Relaxed structures from a DFT study of interstitial H near the interface of amorphous SiO2 on amorphous InGaZnO4

They can include metastable forms and reference structures, such as a clean host or a free molecule. Learned potentials proposed many of the starting structures, and made any amorphous part.

A periodic cell (Ga20HIn20O150Si35Zn20, charge +1), relaxed in r2SCAN:
246
Lattice="11 0 0 0 11 0 0 0 26.3236" pbc="T T T"
Si 9.328 10.091 0.119
O 4.742 10.285 0.1
O 7.635 9.973 0.193
O 6.725 1.89 0.399
O 9.777 0.556 0.485
O 1.56 7.472 0.516
Zn 8.84 2.15 0.594
O 4.65 3.747 0.569
Zn 0.459 5.784 0.573
Ga 6.284 0.157 0.735
O 2.163 2.501 0.726
O 2.08 10.413 0.807
In 5.418 5.795 0.914
O 9.553 6.018 0.998
O 6.641 7.476 1.167
O 10.012 9.036 1.176
In 8.638 7.573 1.891
Ga 0.93 8.737 1.874
Zn 3.018 3.877 1.958
In 1.892 1.004 2.183
O 9.065 3.225 2.182
O 1.076 4.729 2.183
O 6.067 10.794 2.504
O 4.327 5.406 2.672
Zn 4.632 9.385 2.685
O 2.736 8.465 2.819
Ga 10.706 3.613 2.858
O 10.982 7.49 3.075
O 0.74 10.256 3.136
O 6.027 2.837 3.17
O 3.514 10.946 3.312
O 0.488 2.034 3.361
O 3.167 2.556 3.441
Zn 7.877 2.463 3.452
Zn 3.693 6.997 3.716
O 8.17 8.545 3.676
Ga 5.577 4.508 3.773
O 7.034 5.63 3.911
Zn 0.815 5.912 3.859
Zn 7.409 10.285 3.87
In 5.038 1.212 4.01
Ga 2.261 9.845 4.127
O 8.564 0.823 4.24
O 5.154 8.229 4.264
O 10.378 4.531 4.498
In 10.649 0.609 4.655
In 9.973 8.179 4.772
O 2.43 6.136 4.9
Zn 6.848 7.403 4.867
Ga 2.543 2.219 5.144
O 6.174 10.902 5.295
O 1.752 0.57 5.405
O 4.79 4.568 5.438
In 8.418 4.931 5.361
O 7.29 3.157 5.609
O 2.666 9.03 5.69
O 10.581 9.838 5.763
O 4.234 1.879 5.923
O 8.614 6.951 5.856
Zn 5.057 9.311 5.973
O 0.211 7.002 6.081
Ga 3.181 4.978 6.242
O 10.113 1.858 6.312
O 1.876 3.562 6.288
Zn 10.869 3.652 6.316
In 7.921 1.231 6.357
Ga 1.921 7.523 6.427
Ga 5.657 3.522 6.744
O 6.234 7.943 6.965
In 2.001 10.486 7.235
O 9.447 4.761 7.287
O 3.112 6.437 7.349
Ga 10.01 6.614 7.472
O 8.167 10.506 7.504
Ga 4.505 0.961 7.628
O 6.124 1.829 7.628
Zn 10.039 9.829 7.624
O 4.25 10.139 7.575
O 6.585 4.913 7.703
O 4.004 3.931 7.89
Ga 7.548 8.814 7.905
O 1.589 8.613 8.171
O 2.761 1.255 8.28
Zn 10.363 1.663 8.335
O 9.252 8.111 8.287
Ga 2.396 3.055 8.409
Zn 5.686 6.617 8.382
O 8.49 2.212 8.454
O 0.324 10.995 8.456
Ga 7.971 4.019 8.605
O 0.396 6.1 8.713
O 0.564 3.231 8.765
In 2.327 6.886 9.25
Ga 6.839 1.452 9.4
O 4.353 7.64 9.515
O 6.878 9.031 9.63
O 5.037 0.681 9.708
Ga 10.769 4.67 9.65
In 4.807 9.601 9.73
Zn 4.869 4.139 9.828
O 6.633 3.275 9.944
O 8.937 4.897 9.936
Zn 0.935 9.646 9.913
O 3.144 3.088 10.228
O 6.236 6.079 10.468
O 3.441 5.601 10.576
O 7.676 0.648 10.837
In 3.126 1.143 10.807
O 2.786 10.091 10.767
In 8.387 9.602 10.934
O 10.365 10.264 10.89
O 1.298 7.827 10.958
Ga 7.894 5.795 11.245
O 0.492 4.945 11.334
Ga 4.739 6.765 11.35
O 9.767 2.456 11.417
Zn 2.338 4.291 11.508
H 2.044 7.721 11.578
O 8.96 7.231 11.713
Ga 10.603 0.859 11.835
In 7.732 2.595 11.824
O 1.316 1.568 11.96
O 4.777 8.577 12.074
O 5.687 2.393 12.328
In 0.1 6.828 12.436
Zn 10.542 3.787 12.605
O 7.555 4.57 12.588
O 7.642 9.444 12.884
In 2.976 9.615 12.903
O 3.619 0.817 12.965
O 4.548 5.721 13.062
O 2.161 6.853 13.265
O 9.923 0.04 13.415
O 2.451 4.154 13.439
Si 5.08 1.417 13.494
Zn 8.545 7.836 13.598
Ga 5.848 9.135 13.565
O 5.966 0.075 13.724
O 10.189 5.422 13.679
O 10.45 8.389 13.693
Zn 7.938 0.182 13.795
In 5.866 4.149 13.864
Si 3.077 5.641 13.861
O 1.344 10.285 13.9
In 1.921 2.039 13.977
O 8.206 2.084 14.04
O 10.854 2.65 14.133
Si 10.813 9.886 14.186
O 6.644 7.651 14.372
O 4.158 9.209 14.607
O 4.867 2.47 14.678
Si 9.476 2.513 14.993
Si 9.746 5.4 15.234
O 8.636 6.593 15.428
O 6.348 5.202 15.504
O 3.378 5.677 15.457
O 9.105 3.972 15.603
Si 6.978 6.639 15.616
O 10.294 9.963 15.727
O 2.099 2.018 15.949
O 0.035 5.69 16.141
O 9.758 1.502 16.215
Si 4.079 9.708 16.175
O 5.387 10.619 16.349
O 2.748 10.532 16.526
O 7.888 10.779 16.517
Si 9.497 10.982 16.694
O 4.391 3.75 17.001
Si 3.573 5.124 16.984
O 6.618 7.343 17.018
Si 2.463 1.029 17.14
O 4.219 8.473 17.176
Si 6.519 0.219 17.305
O 6.312 1.82 17.395
O 2.086 4.936 17.617
Si 0.577 5.512 17.644
Si 4.954 2.566 17.923
Si 5.264 7.477 17.902
O 3.779 1.455 18.004
O 4.434 6.1 17.961
O 1.254 0.969 18.207
O 9.941 10.745 18.215
O 0.572 6.999 18.29
O 10.586 4.547 18.492
O 6.475 10.57 18.785
Si 10.925 0.726 19.063
O 10.057 2.074 19.292
O 5.784 8.067 19.326
O 5.343 3.149 19.386
O 2.603 8.077 19.633
Si 1.14 7.385 19.74
Si 10.339 3.583 19.767
Si 5.878 9.592 19.923
O 4.343 9.938 20.328
O 3.123 4.063 20.424
O 0.312 0.065 20.474
O 0.161 8.429 20.491
O 1.287 6.033 20.604
O 0.664 3.505 20.68
Si 4.703 3.881 20.658
O 9.12 4.135 20.705
O 5.287 5.381 20.876
Si 3.331 8.814 20.887
Si 1.766 4.582 21.1
Si 0.615 9.744 21.338
O 6.723 9.743 21.282
O 2.183 9.58 21.726
O 4.058 7.66 21.778
O 4.959 3.014 22
Si 5.027 6.407 22.098
Si 8.825 3.971 22.287
O 7.535 3.045 22.533
O 6.486 6.966 22.465
O 1.927 4.695 22.697
O 10.823 9.842 22.72
O 6.066 0.835 22.848
Si 6.745 10.366 22.796
O 8.91 8.047 22.87
Si 6.1 2.433 22.979
O 10.161 3.413 23.006
O 8.551 5.41 23.053
O 8.323 10.612 23.119
O 4.384 5.546 23.343
Si 7.868 6.888 23.251
Si 9.437 9.492 23.423
Si 2.931 5.04 23.899
O 6.069 9.39 23.871
O 5.764 2.878 24.508
Si 10.576 3.419 24.576
O 2.368 6.325 24.729
O 0.743 2.329 24.82
O 2.978 3.677 24.792
O 7.598 6.933 24.862
O 9.715 9.451 25.006
O 2.998 0.904 25.138
O 2.843 9.07 25.077
O 10.913 4.909 25.176
O 9.139 3.152 25.324
Si 2.252 2.352 25.428
In 8.718 5.253 25.63
Si 2.761 7.558 25.705
In 6.191 8.452 25.651
Si 3.15 10.455 25.904
Si 5.948 3.205 26.079
O 4.316 7.269 26.185
O 6.883 4.541 26.304

A periodic cell (Ga20HIn20O150Si35Zn20, net moment 1 μB), relaxed in r2SCAN:
246
Lattice="11 0 0 0 11 0 0 0 26.3236" pbc="T T T"
Si 9.32 10.099 0.098
O 4.757 10.324 0.066
O 7.628 9.995 0.17
O 9.772 0.574 0.41
O 6.736 1.919 0.421
O 1.558 7.51 0.514
Zn 8.859 2.17 0.619
O 4.647 3.77 0.583
Zn 0.474 5.813 0.555
Ga 6.289 0.182 0.735
O 2.171 2.533 0.733
O 2.109 10.453 0.829
In 5.41 5.824 0.933
O 9.576 6.061 0.983
O 6.656 7.492 1.153
O 10.008 9.07 1.178
In 8.648 7.584 1.917
Ga 0.926 8.762 1.899
Zn 3.024 3.908 1.983
In 1.938 1.04 2.211
O 9.071 3.307 2.156
O 1.104 4.786 2.173
O 6.077 10.813 2.501
O 4.318 5.442 2.693
Zn 4.652 9.403 2.704
Ga 10.722 3.668 2.835
O 2.727 8.487 2.832
O 10.97 7.537 3.105
O 6.009 2.889 3.167
O 0.746 10.273 3.176
O 0.466 2.061 3.287
O 3.543 10.96 3.356
O 3.159 2.567 3.459
Zn 7.878 2.578 3.452
Zn 3.686 7.028 3.748
O 8.161 8.564 3.68
Ga 5.59 4.562 3.791
Zn 7.477 10.337 3.828
O 7.051 5.682 3.913
Zn 0.851 5.972 3.857
In 5.082 1.237 4.033
O 8.575 0.912 4.176
Ga 2.28 9.857 4.151
O 5.143 8.262 4.281
O 10.418 4.608 4.47
In 10.66 0.659 4.618
In 9.965 8.245 4.81
Zn 6.857 7.446 4.878
O 2.432 6.191 4.961
Ga 2.583 2.224 5.186
O 6.265 10.924 5.293
O 1.738 0.591 5.428
In 8.455 4.986 5.375
O 4.812 4.62 5.466
O 7.348 3.206 5.556
O 2.602 9.058 5.736
O 10.161 10.005 5.796
O 4.263 1.875 5.944
O 8.62 6.991 5.898
Zn 5.104 9.376 5.957
O 10.178 1.953 6.239
O 0.201 7.133 6.156
In 7.989 1.252 6.299
O 1.934 3.588 6.312
Zn 10.937 3.745 6.253
Ga 3.197 5.022 6.276
Ga 1.923 7.556 6.542
Ga 5.713 3.546 6.736
O 6.233 7.986 6.953
O 9.542 4.815 7.299
In 2.077 10.556 7.288
O 3.002 6.389 7.488
Ga 9.98 6.712 7.515
O 6.218 1.877 7.557
O 4.273 10.168 7.55
Ga 4.608 0.988 7.701
O 6.669 4.929 7.682
Zn 9.951 9.99 7.724
O 7.949 10.701 7.841
O 4.125 3.979 7.936
Ga 7.482 8.866 7.977
Zn 10.534 1.786 8.242
Zn 5.588 6.549 8.24
O 1.651 8.684 8.245
O 9.214 8.244 8.294
O 0.366 0.066 8.43
O 2.852 1.327 8.352
O 8.647 2.222 8.367
Ga 2.522 3.139 8.467
Ga 8.045 3.987 8.573
O 0.691 3.335 8.807
O 0.303 6.299 8.868
Ga 7.114 1.219 9.223
In 2.257 7.03 9.448
O 4.406 7.52 9.497
O 5.195 0.639 9.624
Ga 10.78 4.731 9.636
O 6.834 8.877 9.715
In 4.801 9.544 9.705
O 6.823 3.101 9.871
Zn 5.116 3.961 9.896
O 8.938 4.94 9.903
Zn 0.961 9.673 9.947
O 3.32 3.185 10.291
O 6.108 5.741 10.546
O 2.912 10.139 10.675
O 7.777 0.554 10.832
In 3.246 1.173 10.823
O 10.33 10.255 10.801
O 3.089 5.882 10.992
In 8.388 9.496 10.956
Ga 7.853 5.708 11.234
O 1.376 8.109 11.247
O 0.461 4.967 11.348
Ga 4.734 6.68 11.349
O 9.768 2.493 11.368
Zn 2.265 4.179 11.552
Ga 10.573 0.869 11.698
In 7.728 2.502 11.746
O 8.839 7.222 11.691
O 1.304 1.555 11.819
O 4.743 8.439 12.069
In 10.977 6.93 12.234
O 5.7 2.401 12.302
H 2.485 6.514 12.347
Zn 10.448 3.837 12.605
O 7.712 4.487 12.602
In 2.723 9.188 12.672
O 7.588 9.392 12.899
O 3.595 0.955 12.959
O 4.638 5.511 13.149
O 9.898 0.059 13.315
O 2.291 6.653 13.33
Si 5.075 1.434 13.482
O 2.475 3.982 13.485
Ga 5.745 9.12 13.547
O 5.915 0.045 13.636
Zn 8.496 7.832 13.641
Zn 7.89 0.158 13.716
O 10.25 5.523 13.651
O 10.41 8.406 13.653
O 1.333 10.283 13.791
In 1.836 1.831 13.904
In 6.08 4.053 13.929
O 8.164 2.057 14.023
Si 3.209 5.368 13.951
O 10.824 2.634 14.09
Si 10.786 9.918 14.097
O 6.565 7.669 14.447
O 4.019 9.193 14.499
O 5.063 2.42 14.738
Si 9.445 2.511 14.945
Si 9.758 5.432 15.184
O 8.629 6.617 15.4
O 9.084 4 15.493
O 3.362 5.576 15.534
O 6.377 5.186 15.564
Si 6.965 6.641 15.648
O 10.287 10.026 15.65
O 2.116 1.904 15.883
O 0.018 5.657 16.149
Si 4.016 9.63 16.082
O 9.696 1.535 16.206
O 5.335 10.544 16.273
O 2.699 10.423 16.549
O 7.853 10.748 16.457
Si 9.456 10.997 16.637
Si 2.436 0.944 17.106
O 4.355 3.681 17.07
Si 3.547 5.054 17.064
O 6.639 7.293 17.087
O 4.22 8.37 17.059
Si 6.466 0.147 17.235
O 6.268 1.744 17.394
O 2.049 4.891 17.676
Si 0.54 5.475 17.655
Si 5.237 7.433 17.893
O 3.742 1.36 17.996
Si 4.917 2.47 17.951
O 4.413 6.053 18.008
O 1.212 0.941 18.163
O 9.893 10.735 18.16
O 0.531 6.969 18.287
O 10.539 4.519 18.498
O 6.432 10.491 18.715
Si 10.89 0.689 19.023
O 10.039 2.04 19.294
O 5.698 8.044 19.33
O 5.307 3.036 19.426
O 2.567 8.081 19.597
Si 1.119 7.36 19.726
Si 10.309 3.549 19.773
Si 5.833 9.575 19.897
O 4.306 9.94 20.317
O 0.281 0.007 20.424
O 3.099 4 20.441
O 0.131 8.379 20.498
O 1.305 6.009 20.58
O 0.633 3.494 20.688
Si 4.68 3.823 20.675
O 9.084 4.088 20.706
O 5.26 5.33 20.86
Si 3.303 8.799 20.859
Si 1.75 4.557 21.103
O 6.691 9.757 21.246
Si 0.585 9.71 21.321
O 4.035 7.633 21.731
O 2.153 9.55 21.711
O 4.936 2.993 22.037
Si 5.01 6.385 22.063
Si 8.802 3.95 22.294
O 6.473 6.946 22.411
O 7.516 3.019 22.553
O 1.907 4.706 22.698
O 10.797 9.832 22.702
O 8.889 8.032 22.843
Si 6.723 10.349 22.775
O 6.045 0.816 22.87
Si 6.083 2.414 23.011
O 10.145 3.409 23.01
O 8.528 5.401 23.025
O 8.303 10.594 23.092
Si 7.842 6.874 23.226
O 4.368 5.552 23.324
Si 9.413 9.472 23.408
O 6.061 9.346 23.832
Si 2.914 5.067 23.897
O 5.752 2.867 24.534
Si 10.569 3.443 24.58
O 2.363 6.368 24.712
O 0.742 2.361 24.826
O 2.97 3.713 24.799
O 7.57 6.926 24.832
O 9.69 9.425 24.991
O 2.991 0.938 25.135
O 2.836 9.108 25.08
O 10.911 4.939 25.156
O 9.138 3.181 25.337
Si 2.249 2.385 25.44
In 8.71 5.277 25.647
In 6.189 8.468 25.648
Si 2.758 7.593 25.704
Si 3.157 10.493 25.908
Si 5.946 3.224 26.101
O 4.31 7.293 26.181
O 6.873 4.567 26.301

A periodic cell (Ga20HIn20O150Si35Zn20, net moment 1 μB), relaxed in r2SCAN:
246
Lattice="11 0 0 0 11 0 0 0 26.3236" pbc="T T T"
Si 9.315 10.091 0.095
O 4.755 10.313 0.06
O 7.624 9.985 0.167
O 9.768 0.566 0.402
O 6.731 1.908 0.407
O 1.554 7.501 0.505
Zn 8.851 2.16 0.608
O 4.647 3.761 0.574
Zn 0.47 5.804 0.552
Ga 6.285 0.173 0.733
O 2.174 2.527 0.728
O 2.105 10.447 0.82
In 5.406 5.813 0.926
O 9.57 6.049 0.975
O 6.648 7.484 1.145
O 10.003 9.063 1.176
In 8.641 7.576 1.902
Ga 0.923 8.749 1.89
Zn 3.016 3.898 1.983
In 1.934 1.034 2.203
O 9.054 3.291 2.151
O 1.092 4.77 2.169
O 6.077 10.8 2.498
O 4.309 5.426 2.684
Zn 4.656 9.388 2.699
Ga 10.707 3.651 2.825
O 2.73 8.475 2.819
O 10.97 7.522 3.092
O 5.998 2.865 3.162
O 0.744 10.257 3.168
O 0.448 2.041 3.269
O 3.543 10.953 3.337
Zn 7.868 2.549 3.446
O 3.147 2.558 3.463
Zn 3.683 7.013 3.737
O 8.153 8.544 3.67
Ga 5.573 4.537 3.785
Zn 7.467 10.316 3.83
O 7.033 5.658 3.91
Zn 0.835 5.953 3.854
In 5.076 1.218 4.039
Ga 2.284 9.85 4.132
O 8.567 0.888 4.178
O 5.141 8.243 4.276
O 10.399 4.588 4.459
In 10.656 0.641 4.611
In 9.958 8.228 4.793
Zn 6.851 7.427 4.871
O 2.426 6.174 4.952
Ga 2.582 2.216 5.192
O 6.253 10.898 5.296
O 1.737 0.58 5.418
In 8.431 4.956 5.365
O 4.795 4.588 5.459
O 7.327 3.17 5.557
O 2.634 9.054 5.711
O 10.165 9.982 5.786
O 8.617 6.967 5.881
O 4.261 1.859 5.957
Zn 5.088 9.352 5.966
O 0.205 7.11 6.124
O 10.174 1.927 6.236
Zn 10.919 3.722 6.236
In 7.981 1.223 6.304
O 1.913 3.579 6.308
Ga 3.187 5 6.276
Ga 1.934 7.547 6.488
Ga 5.686 3.504 6.732
O 6.217 7.96 6.961
O 9.521 4.788 7.278
In 2.072 10.544 7.275
O 3.08 6.425 7.448
Ga 9.976 6.683 7.481
O 6.204 1.841 7.574
O 4.267 10.13 7.58
Ga 4.601 0.947 7.731
O 6.633 4.897 7.675
Zn 9.951 9.952 7.714
O 7.946 10.667 7.847
O 4.09 3.975 7.934
Ga 7.469 8.829 7.998
Zn 10.526 1.764 8.241
Zn 5.479 6.514 8.168
O 1.616 8.673 8.182
O 9.211 8.207 8.282
O 0.358 0.042 8.42
O 2.844 1.303 8.356
O 8.639 2.204 8.355
Ga 2.513 3.11 8.485
Ga 8.027 3.973 8.56
O 0.685 3.298 8.842
O 0.334 6.227 8.788
Ga 7.121 1.197 9.225
In 2.226 7.047 9.375
O 4.374 7.469 9.54
Ga 10.765 4.718 9.633
O 5.18 0.611 9.657
O 6.837 8.86 9.741
In 4.796 9.509 9.767
O 6.831 3.076 9.869
Zn 5.125 3.91 9.94
O 8.922 4.946 9.876
Zn 0.964 9.695 9.958
O 3.325 3.164 10.305
O 6.086 5.688 10.579
O 2.894 10.11 10.727
O 7.766 0.545 10.838
O 10.351 10.31 10.823
In 3.272 1.135 10.866
O 3.021 5.833 10.986
In 8.417 9.499 10.965
O 1.335 8.061 11.132
Ga 7.86 5.717 11.224
O 9.745 2.505 11.372
O 0.427 4.952 11.351
Ga 4.754 6.666 11.38
Zn 2.098 3.934 11.57
Ga 10.601 0.915 11.734
O 8.851 7.221 11.687
O 1.319 1.7 11.831
In 7.707 2.489 11.761
H 2.539 6.242 11.756
O 4.758 8.441 12.051
O 5.675 2.457 12.296
In 0.067 6.905 12.318
Zn 10.326 3.875 12.617
O 7.715 4.492 12.6
In 2.681 8.967 12.716
O 7.597 9.421 12.905
O 3.574 1.058 13.003
O 4.577 5.617 13.117
O 9.93 0.087 13.335
O 2.209 6.773 13.32
Si 5.074 1.485 13.494
O 2.43 4.084 13.483
Ga 5.749 9.154 13.533
O 5.907 0.087 13.6
Zn 8.492 7.825 13.612
O 10.39 8.414 13.642
Zn 7.901 0.166 13.732
O 10.208 5.532 13.674
O 1.352 10.222 13.738
In 6.016 4.135 13.891
Si 3.112 5.522 13.911
In 1.851 1.948 13.95
O 8.172 2.055 14.029
O 10.813 2.673 14.09
Si 10.807 9.917 14.089
O 6.576 7.683 14.414
O 4.046 9.19 14.496
O 5.092 2.472 14.746
Si 9.443 2.521 14.958
Si 9.733 5.44 15.213
O 8.618 6.632 15.43
O 9.067 4.004 15.52
O 6.355 5.223 15.544
O 3.367 5.621 15.503
Si 6.954 6.673 15.638
O 10.32 10.03 15.648
O 2.082 1.971 15.93
Si 4.029 9.661 16.068
O 9.717 1.539 16.209
O 0.009 5.669 16.154
O 5.359 10.563 16.25
O 2.716 10.481 16.498
O 7.873 10.757 16.45
Si 9.479 10.997 16.631
O 4.368 3.712 17.05
Si 3.552 5.082 17.025
Si 2.443 0.975 17.114
O 6.614 7.342 17.063
O 4.198 8.426 17.082
Si 6.482 0.163 17.224
O 6.285 1.761 17.38
O 2.058 4.901 17.648
Si 0.551 5.484 17.652
Si 4.936 2.5 17.927
Si 5.22 7.467 17.884
O 3.762 1.388 17.984
O 4.404 6.082 17.982
O 1.241 0.922 18.193
O 9.91 10.733 18.155
O 0.548 6.976 18.289
O 10.553 4.526 18.498
O 6.435 10.505 18.704
Si 10.899 0.686 19.028
O 10.052 2.042 19.282
O 5.697 8.058 19.325
O 5.329 3.065 19.403
O 2.58 8.091 19.603
Si 1.137 7.362 19.728
Si 10.318 3.55 19.766
Si 5.839 9.589 19.889
O 4.315 9.957 20.32
O 0.264 0.006 20.438
O 3.105 3.982 20.428
O 0.146 8.374 20.507
O 1.329 6.006 20.572
O 0.639 3.492 20.684
Si 4.689 3.831 20.658
O 9.092 4.087 20.7
O 5.245 5.346 20.848
Si 3.313 8.815 20.863
Si 1.762 4.55 21.094
O 6.704 9.763 21.236
Si 0.59 9.71 21.327
O 4.043 7.651 21.741
O 2.161 9.567 21.711
O 4.955 2.998 22.016
Si 5.01 6.393 22.059
Si 8.812 3.948 22.288
O 6.479 6.941 22.403
O 7.53 3.013 22.548
O 1.92 4.697 22.689
O 10.807 9.82 22.713
O 8.892 8.027 22.837
Si 6.731 10.349 22.768
O 6.052 0.815 22.862
Si 6.092 2.414 22.999
O 10.154 3.407 23.004
O 8.533 5.396 23.023
O 8.311 10.59 23.088
Si 7.845 6.87 23.22
O 4.373 5.554 23.32
Si 9.417 9.465 23.407
O 6.067 9.344 23.822
Si 2.92 5.063 23.89
O 5.754 2.868 24.52
Si 10.573 3.436 24.575
O 2.361 6.362 24.701
O 0.747 2.354 24.822
O 2.974 3.709 24.793
O 7.57 6.921 24.826
O 9.684 9.411 24.991
O 2.995 0.932 25.131
O 2.835 9.101 25.074
O 10.913 4.932 25.153
O 9.141 3.172 25.329
Si 2.254 2.38 25.435
In 8.708 5.268 25.635
In 6.185 8.461 25.638
Si 2.755 7.585 25.696
Si 3.155 10.486 25.902
Si 5.945 3.217 26.09
O 4.307 7.284 26.173
O 6.873 4.559 26.294

A periodic cell (Ga20HIn20O150Si35Zn20, net moment 1 μB), relaxed in r2SCAN:
246
Lattice="11 0 0 0 11 0 0 0 26.3236" pbc="T T T"
Si 9.31 10.101 0.097
O 4.749 10.331 0.054
O 7.618 10.005 0.165
O 9.77 0.575 0.404
O 6.724 1.924 0.412
O 1.546 7.517 0.512
Zn 8.846 2.167 0.606
O 4.634 3.78 0.575
Zn 0.468 5.816 0.555
Ga 6.276 0.189 0.732
O 2.151 2.545 0.722
O 2.102 10.466 0.822
In 5.399 5.833 0.931
O 9.57 6.061 0.986
O 6.657 7.492 1.144
O 9.993 9.07 1.176
In 8.643 7.581 1.927
Ga 0.905 8.761 1.903
Zn 3.01 3.913 1.978
O 9.053 3.3 2.141
In 1.916 1.05 2.198
O 1.088 4.791 2.176
O 6.053 10.821 2.496
O 4.299 5.453 2.683
Zn 4.622 9.416 2.699
Ga 10.694 3.679 2.829
O 2.693 8.494 2.836
O 5.991 2.899 3.148
O 10.941 7.54 3.106
O 0.719 10.283 3.166
O 0.455 2.078 3.295
O 3.521 10.964 3.349
O 3.153 2.554 3.432
Zn 7.858 2.59 3.449
Zn 3.665 7.033 3.741
O 8.143 8.572 3.681
Ga 5.577 4.57 3.78
Zn 7.451 10.345 3.823
O 7.034 5.7 3.905
Zn 0.822 5.973 3.862
In 5.053 1.256 4.025
O 8.549 0.918 4.165
Ga 2.253 9.877 4.15
O 5.119 8.275 4.266
O 10.349 4.638 4.441
In 10.629 0.663 4.606
In 9.946 8.249 4.816
Zn 6.834 7.463 4.867
O 2.405 6.216 4.962
Ga 2.535 2.228 5.154
O 6.24 10.942 5.288
O 1.704 0.585 5.42
O 4.79 4.632 5.438
In 8.4 4.998 5.4
O 7.312 3.207 5.543
O 2.602 9.081 5.732
O 10.125 10.014 5.793
O 4.209 1.854 5.939
O 8.606 7.003 5.91
Zn 5.078 9.397 5.943
O 10.14 1.952 6.227
O 1.83 3.621 6.153
Zn 10.88 3.751 6.2
O 0.203 7.16 6.165
In 7.953 1.263 6.296
Ga 3.147 4.986 6.259
Ga 1.944 7.56 6.514
Ga 5.648 3.556 6.746
O 6.196 7.994 6.927
O 9.526 4.822 7.304
In 2.057 10.565 7.287
O 3.111 6.447 7.444
Ga 9.977 6.716 7.51
O 6.181 1.901 7.567
O 4.255 10.173 7.559
Ga 4.587 0.994 7.706
O 6.621 4.932 7.665
Zn 9.909 10.008 7.72
O 3.978 3.996 7.785
O 7.906 10.691 7.844
Ga 7.456 8.831 7.98
Zn 5.38 6.502 8.055
Zn 10.526 1.806 8.217
O 1.667 8.68 8.25
O 8.626 2.231 8.349
O 9.203 8.243 8.301
O 0.342 0.068 8.424
O 2.842 1.326 8.41
Ga 2.554 3.149 8.559
Ga 7.987 3.996 8.585
O 0.717 3.324 8.827
O 0.331 6.278 8.839
Ga 7.112 1.206 9.221
In 2.275 7.013 9.432
O 4.437 7.488 9.506
O 5.2 0.628 9.636
Ga 10.771 4.724 9.614
O 6.831 8.862 9.727
In 4.805 9.534 9.692
O 6.867 3.07 9.909
O 8.93 4.944 9.898
Zn 0.952 9.636 9.928
O 3.369 3.177 10.356
Zn 5.228 3.779 10.575
O 6.117 5.634 10.731
O 2.919 10.093 10.684
O 7.796 0.538 10.833
In 3.202 1.127 10.803
O 10.339 10.22 10.806
O 3.093 5.888 11.016
In 8.39 9.479 10.953
O 1.377 8.084 11.236
O 0.447 4.965 11.335
Ga 7.892 5.686 11.28
Ga 4.752 6.695 11.315
O 9.817 2.476 11.353
Zn 2.243 4.188 11.562
Ga 10.592 0.838 11.684
O 8.851 7.216 11.716
O 1.311 1.529 11.816
In 7.8 2.457 11.768
O 4.758 8.427 12.076
O 5.703 2.487 12.248
In 10.988 6.925 12.238
H 2.52 6.493 12.344
Zn 10.444 3.84 12.606
O 7.81 4.44 12.645
In 2.724 9.127 12.674
O 3.607 1.033 12.94
O 7.602 9.393 12.913
O 4.657 5.451 13.183
O 9.919 0.055 13.316
O 2.332 6.656 13.333
Si 5.092 1.484 13.438
O 5.928 0.09 13.546
O 2.452 3.987 13.496
Ga 5.76 9.134 13.536
Zn 7.907 0.143 13.742
O 10.28 5.527 13.664
Zn 8.517 7.841 13.658
O 10.431 8.404 13.665
O 1.358 10.271 13.787
In 1.839 1.836 13.9
O 8.179 2.042 14.036
In 6.166 4.095 13.985
Si 3.224 5.353 13.968
O 10.832 2.639 14.089
Si 10.81 9.917 14.1
O 6.586 7.691 14.473
O 4.046 9.215 14.489
O 5.144 2.445 14.709
Si 9.461 2.514 14.951
Si 9.78 5.435 15.192
O 8.658 6.628 15.414
O 9.088 4.006 15.489
O 3.358 5.579 15.549
O 6.403 5.222 15.624
Si 6.997 6.677 15.681
O 10.31 10.036 15.653
O 2.143 1.907 15.877
Si 4.045 9.646 16.072
O 9.716 1.544 16.215
O 0.043 5.644 16.156
O 5.361 10.571 16.241
O 2.724 10.428 16.548
O 7.871 10.76 16.452
Si 9.476 0.003 16.64
Si 2.454 0.948 17.103
O 4.37 3.689 17.072
Si 3.563 5.064 17.077
O 6.679 7.331 17.119
O 4.258 8.391 17.053
Si 6.48 0.16 17.227
O 6.285 1.756 17.398
O 2.069 4.903 17.702
Si 0.558 5.481 17.666
Si 5.26 7.452 17.902
O 3.759 1.366 17.995
Si 4.931 2.479 17.956
O 4.438 6.069 18.005
O 1.227 0.942 18.156
O 9.907 10.738 18.163
O 0.538 6.98 18.284
O 10.549 4.527 18.502
O 6.429 10.492 18.701
Si 10.906 0.695 19.023
O 10.054 2.046 19.287
O 5.699 8.056 19.347
O 5.315 3.045 19.431
O 2.571 8.096 19.594
Si 1.125 7.373 19.724
Si 10.315 3.554 19.773
Si 5.835 9.591 19.9
O 4.307 9.956 20.32
O 0.296 0.018 20.425
O 3.101 4.007 20.438
O 0.135 8.391 20.497
O 1.31 6.019 20.572
O 0.636 3.504 20.691
Si 4.68 3.831 20.678
O 9.081 4.088 20.697
O 5.26 5.338 20.862
Si 3.307 8.81 20.86
Si 1.753 4.568 21.101
O 6.697 9.783 21.243
Si 0.59 9.719 21.324
O 4.034 7.643 21.73
O 2.156 9.556 21.715
O 4.93 2.998 22.038
Si 5.01 6.395 22.064
Si 8.797 3.959 22.287
O 6.472 6.959 22.407
O 7.51 3.03 22.546
O 1.909 4.723 22.694
O 10.797 9.841 22.702
O 8.887 8.043 22.837
Si 6.725 10.362 22.778
O 6.044 0.827 22.879
Si 6.08 2.425 23.013
O 10.139 3.418 23.003
O 8.526 5.412 23.009
O 8.306 10.607 23.093
Si 7.842 6.883 23.22
O 4.368 5.563 23.326
Si 9.412 9.48 23.408
O 6.065 9.351 23.827
Si 2.913 5.078 23.897
O 5.749 2.886 24.531
Si 10.56 3.45 24.574
O 2.36 6.376 24.713
O 0.734 2.368 24.812
O 2.964 3.72 24.791
O 7.57 6.929 24.826
O 9.683 9.426 24.99
O 2.983 0.947 25.127
O 2.824 9.116 25.076
O 10.902 4.945 25.154
O 9.127 3.187 25.328
Si 2.239 2.393 25.431
In 6.188 8.474 25.645
In 8.701 5.281 25.651
Si 2.748 7.604 25.705
Si 3.148 10.502 25.901
Si 5.937 3.234 26.101
O 4.301 7.308 26.183
O 6.865 4.575 26.306
